Relaxed structures: ZrTi3Ge2

Films of ZrTi3Ge2 with (100) faces were cut to different thicknesses. Each has the bulk's composition, and bare surfaces. The in-plane lattice was held at the bulk's, and all atoms relaxed.

The (100) surface of ZrTi3Ge2 (I4mm), 3.7 Å film, relaxed in r2SCAN:
12
Lattice="14.673 0 0 0 3.7498 0 0 0 14.8529" pbc="T T F"
Ti 12.035 0 6.331
Ge 10.108 1.875 6.418
Ge 13.949 1.875 6.477
Ti 4.677 0 6.585
Zr 7.261 1.875 6.589
Ti 1.981 1.875 6.953
Ti 9.318 0 7.9
Zr 14.598 0 8.263
Ti 12.014 1.875 8.268
Ge 2.771 0 8.434
Ge 6.613 0 8.376
Ti 4.698 1.875 8.522

The (100) surface of ZrTi3Ge2 (I4mm), 3.7 Å film, relaxed in PBEsol:
12
Lattice="14.6027 0 0 0 3.7059 0 0 0 14.8529" pbc="T T F"
Ti 11.978 0 6.277
Ge 10.067 1.853 6.369
Ge 13.869 1.853 6.424
Ti 4.648 0 6.629
Zr 7.222 1.853 6.649
Ti 1.988 1.853 6.977
Ti 9.289 0 7.876
Zr 14.523 0 8.204
Ti 11.949 1.853 8.224
Ge 6.568 0 8.429
Ge 2.766 0 8.484
Ti 4.677 1.853 8.576

The (100) surface of ZrTi3Ge2 (I4mm), 5.6 Å film, relaxed in r2SCAN:
18
Lattice="14.673 0 0 0 3.7498 0 0 0 16.7059" pbc="T T F"
Ti 11.978 0 6.285
Ti 4.765 0 6.432
Ge 13.902 1.875 6.384
Zr 7.299 1.875 6.528
Ge 10.073 1.875 6.503
Ti 1.916 1.875 6.891
Ge 2.811 0 8.353
Ge 6.649 0 8.353
Ti 9.426 0 8.353
Zr 14.617 0 8.353
Ti 4.687 1.875 8.353
Ti 11.979 1.875 8.353
Ti 1.916 1.875 9.815
Zr 7.299 1.875 10.178
Ge 10.073 1.875 10.203
Ti 4.765 0 10.274
Ge 13.902 1.875 10.322
Ti 11.978 0 10.42

The (100) surface of ZrTi3Ge2 (I4mm), 5.6 Å film, relaxed in PBEsol:
18
Lattice="14.6027 0 0 0 3.7059 0 0 0 16.7059" pbc="T T F"
Ti 11.919 0 6.334
Ge 13.846 1.853 6.403
Ti 4.744 0 6.464
Zr 7.27 1.853 6.546
Ge 10.015 1.853 6.526
Ti 1.905 1.853 6.888
Ge 2.801 0 8.353
Ge 6.616 0 8.353
Ti 9.339 0 8.353
Zr 14.573 0 8.353
Ti 4.668 1.853 8.353
Ti 11.922 1.853 8.353
Ti 1.905 1.853 9.818
Ti 4.744 0 10.242
Zr 7.27 1.853 10.159
Ge 10.015 1.853 10.18
Ge 13.846 1.853 10.303
Ti 11.919 0 10.372

The (100) surface of ZrTi3Ge2 (I4mm), 7.4 Å film, relaxed in r2SCAN:
24
Lattice="14.673 0 0 0 3.7498 0 0 0 18.5588" pbc="T T F"
Ti 11.976 0 6.313
Ge 13.925 1.875 6.344
Ti 4.728 0 6.401
Zr 7.307 1.875 6.494
Ge 10.068 1.875 6.525
Ti 1.933 1.875 6.851
Ge 6.623 0 8.296
Zr 14.627 0 8.316
Ti 4.648 1.875 8.272
Ti 12.029 1.875 8.3
Ge 2.76 0 8.366
Ti 9.4 0 8.379
Ti 2.063 1.875 10.18
Zr 7.29 1.875 10.243
Ge 10.096 1.875 10.193
Ti 4.693 0 10.259
Ti 11.985 0 10.287
Ge 13.959 1.875 10.263
Ti 9.269 0 11.708
Ge 2.731 0 12.033
Zr 14.644 0 12.065
Ge 6.589 0 12.215
Ti 4.64 1.875 12.246
Ti 12.064 1.875 12.158

The (100) surface of ZrTi3Ge2 (I4mm), 7.4 Å film, relaxed in PBEsol:
24
Lattice="14.6027 0 0 0 3.7059 0 0 0 18.5588" pbc="T T F"
Ti 11.933 0 6.306
Ge 13.89 1.853 6.347
Ti 4.642 0 6.489
Ge 10.008 1.853 6.499
Zr 7.265 1.853 6.555
Ti 1.988 1.853 6.85
Ge 6.579 0 8.343
Ti 9.322 0 8.337
Zr 14.581 0 8.307
Ti 4.628 1.853 8.348
Ti 11.969 1.853 8.263
Ge 2.737 0 8.434
Ge 10.039 1.853 10.125
Ti 11.929 0 10.211
Ti 2.021 1.853 10.222
Ge 13.881 1.853 10.215
Ti 4.668 0 10.296
Zr 7.28 1.853 10.252
Ti 9.29 0 11.709
Zr 14.566 0 12.004
Ge 2.707 0 12.06
Ti 11.944 1.853 12.07
Ge 6.588 0 12.211
Ti 4.632 1.853 12.253
